Relaxed crystal structures

Sr3Zn2As4 (C2/m), relaxed in r2SCAN+rVV10:
{"group": "C2/m", "cell": {"a": 16.071, "b": 4.303, "c": 6.931, "beta": 112.66}, "sites": [["Sr", "2a", 0, 0, 0], ["Sr", "4i", 0.1424, 0, 0.5802], ["Zn", "4i", 0.3283, 0, 0.0314], ["As", "4i", 0.2067, 0, 0.1867], ["As", "4i", 0.4917, 0, 0.3149]]}

BaZn2As2 (I4/mmm), relaxed in r2SCANh:
{"group": "I4/mmm", "cell": {"a": 4.113, "c": 13.647}, "sites": [["Ba", "2a", 0, 0, 0], ["Zn", "4d", 0, 0.5, 0.25], ["As", "4e", 0, 0, 0.3614]]}

CsZnAlAs2 (I-4m2), relaxed in r2SCAN+rVV10:
{"group": "I-4m2", "cell": {"a": 4.092, "c": 15.271}, "sites": [["Cs", "2a", 0, 0, 0], ["Zn", "2c", 0, 0.5, 0.25], ["Al", "2d", 0, 0.5, 0.75], ["As", "4e", 0, 0, 0.3477]]}

CaZnAs2 (Imm2), relaxed in r2SCAN+rVV10:
{"group": "Imm2", "cell": {"a": 3.939, "b": 21.015, "c": 4.009}, "sites": [["Ca", "4d", 0, 0.11, 0.5], ["Zn", "4d", 0, 0.2502, -0.0008], ["As", "4d", 0, 0.3261, 0.4987], ["As", "2a", 0, 0, 0.0122], ["As", "2b", 0, 0.5, 0.9161]]}

Na2CaZn3As4 (Imm2), relaxed in r2SCAN+rVV10:
{"group": "Imm2", "cell": {"a": 4.031, "b": 49.18, "c": 4.069}, "sites": [["Ca", "4d", 0, 0.0468, 0.5], ["Na", "4d", 0, 0.3433, 0.4954], ["Na", "4d", 0, 0.1992, 0.4954], ["Zn", "4d", 0, 0.1061, -0.0044], ["Zn", "4d", 0, 0.3939, -0.0034], ["Zn", "4d", 0, 0.25, -0.0044], ["As", "4d", 0, 0.426, 0.4965], ["As", "4d", 0, 0.1376, 0.4952], ["As", "4d", 0, 0.2816, 0.4955], ["As", "2a", 0, 0, 0.0155], ["As", "2b", 0, 0.5, 0.9107]]}

LiZnAs (P4/nmm), relaxed in r2SCAN+rVV10:
{"group": "P4/nmm", "origin": 1, "cell": {"a": 3.989, "c": 6.464}, "sites": [["Li", "2c", 0, 0.5, 0.6493], ["Zn", "2a", 0, 0, 0], ["As", "2c", 0, 0.5, 0.2451]]}

BaZn2As2 (P4/mmm), relaxed in r2SCAN+rVV10:
{"group": "P4/mmm", "cell": {"a": 4.083, "c": 14.137}, "sites": [["Ba", "2g", 0, 0, 0.1265], ["Zn", "4i", 0, 0.5, 0.3847], ["As", "1b", 0, 0, 0.5], ["As", "2h", 0.5, 0.5, 0.2839], ["As", "1c", 0.5, 0.5, 0]]}

Na2CaZn3As4 (P21/m), relaxed in r2SCAN+rVV10:
{"group": "P2_1/m", "cell": {"a": 4.069, "b": 4.035, "c": 24.585, "beta": 89.34}, "sites": [["Ca", "2e", 0.2813, 0.25, 0.0936], ["Na", "2e", 0.763, 0.75, 0.3134], ["Na", "2e", 0.257, 0.25, 0.3985], ["Zn", "2e", 0.7702, 0.25, 0.212], ["Zn", "2e", 0.2708, 0.75, 0.2122], ["Zn", "2e", 0.75, 0.25, 0.5], ["As", "2e", 0.7751, 0.75, 0.1479], ["As", "2e", 0.2656, 0.25, 0.2752], ["As", "2e", 0.7544, 0.75, 0.4368], ["As", "2e", 0.8038, 0.25, 0.002]]}

Na2CaZn3As4 (Cm), relaxed in r2SCAN+rVV10:
{"group": "Cm", "cell": {"a": 15.606, "b": 4.315, "c": 6.589, "beta": 115.3}, "sites": [["Ca", "2a", 0, 0, 0.5], ["Na", "2a", 0.1257, 0, 0.1668], ["Na", "2a", 0.8791, 0, 0.8765], ["Zn", "2a", 0.3234, 0, 0.5298], ["Zn", "2a", 0.337, 0, 0.1241], ["Zn", "2a", 0.6735, 0, 0.8591], ["As", "2a", 0.2163, 0, 0.7255], ["As", "2a", 0.7835, 0, 0.2835], ["As", "2a", 0.5042, 0, 0.1963], ["As", "2a", 0.4986, 0, 0.8119]]}
